Relaxed surfaces of Fe5Ni3 (Cmmm)

Miller indices refer to the conventional cell with roughly a = 10.1 Å, b = 5.0 Å, c = 3.6 Å. A slab's termination, or an adsorbate's site, needn't be the most stable one. Unless it was free, the lattice is the bulk crystal's, which may come from another functional.

A (021) slab (30 Fe and 18 Ni atoms, net moment 99.7 μB), relaxed in r2SCAN:
48
Lattice="6.703 0 0 0.9786 6.6312 0 0 0 24.4497" pbc="T T F"
Fe 2.72 4.614 7.02
Fe 1.287 0.51 7.092
Ni 5.639 1.233 7.134
Fe 3.276 2.095 7.05
Fe 5.13 3.696 7.05
Fe 6.989 5.433 7.092
Ni 0.861 2.936 7.17
Ni 4.652 6.208 7.17
Fe 4.276 0.854 9.128
Ni 1.944 1.705 9.131
Fe 6.212 2.525 9.128
Ni 3.812 3.349 9.104
Ni 5.711 4.957 9.131
Fe 0.979 6.63 9.109
Fe 1.437 4.162 9.18
Fe 3.355 5.818 9.18
Ni 2.85 0.541 11.2
Fe 0.506 1.378 11.199
Fe 4.794 2.211 11.171
Fe 2.392 3.044 11.204
Ni 6.731 3.89 11.2
Fe 4.322 4.71 11.204
Ni 1.927 5.532 11.221
Fe 6.244 6.332 11.199
Ni 5.723 1.135 13.229
Fe 3.328 1.958 13.245
Ni 0.919 2.777 13.25
Fe 5.258 3.624 13.245
Ni 4.8 6.127 13.25
Fe 1.406 0.336 13.251
Fe 2.856 4.457 13.279
Fe 7.144 5.29 13.251
Fe 6.67 0.038 15.341
Fe 4.295 0.85 15.27
Ni 1.939 1.711 15.318
Fe 6.213 2.506 15.27
Ni 3.838 3.319 15.346
Fe 1.438 4.143 15.321
Ni 5.706 4.963 15.318
Fe 3.373 5.814 15.321
Ni 2.998 0.46 17.28
Ni 6.789 3.732 17.28
Ni 2.011 5.435 17.315
Fe 0.661 1.235 17.358
Fe 4.93 2.054 17.43
Fe 2.519 2.972 17.4
Fe 4.374 4.573 17.4
Fe 6.363 6.158 17.358

A (401) slab (25 Fe and 15 Ni atoms, net moment 83.6 μB), relaxed in r2SCAN:
40
Lattice="5.0296 0 0 2.5148 8.7857 0 0 0 22.4881" pbc="T T F"
Fe 5.03 2.846 6.979
Fe 1.256 0.593 7.129
Fe 3.774 0.593 7.129
Ni 2.515 2.814 7.142
Fe 3.768 5.03 7.078
Fe 6.291 5.03 7.078
Ni 2.515 7.209 7.186
Ni 5.03 7.226 7.213
Ni 2.515 4.383 9.107
Ni 5.03 4.419 9.141
Fe 5.03 0.005 9.218
Fe 1.256 2.202 9.172
Fe 3.773 2.202 9.172
Fe 3.779 6.572 9.191
Fe 6.281 6.572 9.191
Ni 5.03 8.771 9.195
Ni 2.515 1.446 11.204
Fe 1.245 3.644 11.184
Fe 3.785 3.644 11.184
Fe 2.515 5.858 11.244
Ni 5.03 5.858 11.244
Ni 5.03 1.484 11.284
Fe 3.785 8.072 11.304
Fe 6.274 8.072 11.304
Fe 1.259 0.728 13.316
Fe 3.771 0.728 13.316
Fe 2.515 2.925 13.27
Ni 5.03 2.945 13.293
Fe 3.779 5.144 13.297
Fe 6.281 5.144 13.297
Ni 5.03 7.297 13.347
Ni 2.515 7.333 13.382
Ni 5.03 0.117 15.346
Ni 2.515 4.507 15.302
Ni 5.03 4.49 15.275
Fe 1.259 2.337 15.359
Fe 3.771 2.337 15.359
Fe 3.768 6.686 15.41
Fe 6.291 6.686 15.41
Fe 2.515 0.084 15.509

A (100) slab (15 Fe and 9 Ni atoms, net moment 50.2 μB), relaxed in r2SCAN with the first 8 atoms held:
24
Lattice="3.5862 0 0 0 5.0296 0 0 0 28.1473" pbc="T T F"
Ni 0 2.515 12.144
Ni 0 0 12.222
Fe 1.793 1.248 13.436
Fe 1.793 3.781 13.436
Ni 0 0 14.72
Fe 0 2.515 14.72
Fe 1.793 1.248 16.003
Fe 1.793 3.781 16.003
Ni 0 2.515 7.242
Ni 0 0 7.25
Fe 1.793 1.278 8.302
Fe 1.793 3.751 8.302
Fe 0 0 9.646
Ni 0 2.515 9.646
Fe 1.793 1.263 10.931
Fe 1.793 3.767 10.931
Ni 0 0 17.215
Ni 0 2.515 17.311
Fe 1.793 1.271 18.488
Fe 1.793 3.758 18.488
Fe 0 0 19.767
Ni 0 2.515 19.868
Fe 1.793 1.252 20.936
Fe 1.793 3.777 20.936

A (201) slab (40 Fe and 24 Ni atoms, net moment 132.8 μB), relaxed in r2SCAN:
64
Lattice="5.0296 0 0 0 12.4267 0 0 0 25.8543" pbc="T T F"
Fe 2.515 8.395 7.2
Ni 0 8.089 7.278
Fe 1.271 6.141 7.839
Fe 3.759 6.141 7.839
Fe 1.23 12.284 7.985
Fe 3.799 12.284 7.985
Ni 0 10.243 8.548
Ni 0 4.145 8.579
Ni 2.515 4.129 8.553
Ni 2.515 10.322 8.607
Fe 1.264 2.068 9.177
Fe 3.765 2.068 9.177
Fe 1.258 8.247 9.349
Fe 3.772 8.247 9.349
Fe 0 0.029 10.028
Ni 2.515 0.007 10.035
Ni 0 6.169 10.018
Fe 2.515 6.176 10.022
Fe 1.246 4.053 10.682
Fe 3.784 4.053 10.682
Fe 1.264 10.346 10.748
Fe 3.765 10.346 10.748
Ni 2.515 2.021 11.417
Ni 0 2.073 11.462
Ni 0 8.245 11.475
Ni 2.515 8.314 11.524
Fe 1.269 0.001 12.229
Fe 3.76 0.001 12.229
Fe 1.25 6.216 12.188
Fe 3.78 6.216 12.188
Ni 0 4.149 12.884
Fe 2.515 4.148 12.884
Fe 0 10.352 12.971
Ni 2.515 10.352 12.97
Fe 1.246 2.072 13.626
Fe 3.784 2.072 13.626
Fe 1.265 8.285 13.666
Fe 3.764 8.285 13.666
Ni 0 6.187 14.33
Ni 2.515 0.001 14.392
Ni 0 0.052 14.437
Ni 2.515 6.256 14.379
Fe 1.251 4.154 15.106
Fe 3.779 4.154 15.106
Fe 1.269 10.448 15.173
Fe 3.761 10.448 15.173
Fe 2.515 2.045 15.827
Ni 0 2.067 15.819
Fe 0 8.324 15.833
Ni 2.515 8.331 15.837
Fe 1.257 6.254 16.505
Fe 3.772 6.254 16.505
Fe 1.251 0.006 16.677
Fe 3.779 0.006 16.677
Ni 0 4.178 17.247
Ni 2.515 4.257 17.306
Ni 0 10.371 17.301
Ni 2.515 10.356 17.276
Fe 1.284 2.216 17.87
Fe 3.745 2.216 17.87
Fe 1.244 8.359 18.015
Fe 3.786 8.359 18.015
Ni 2.515 6.411 18.576
Fe 0 6.106 18.654
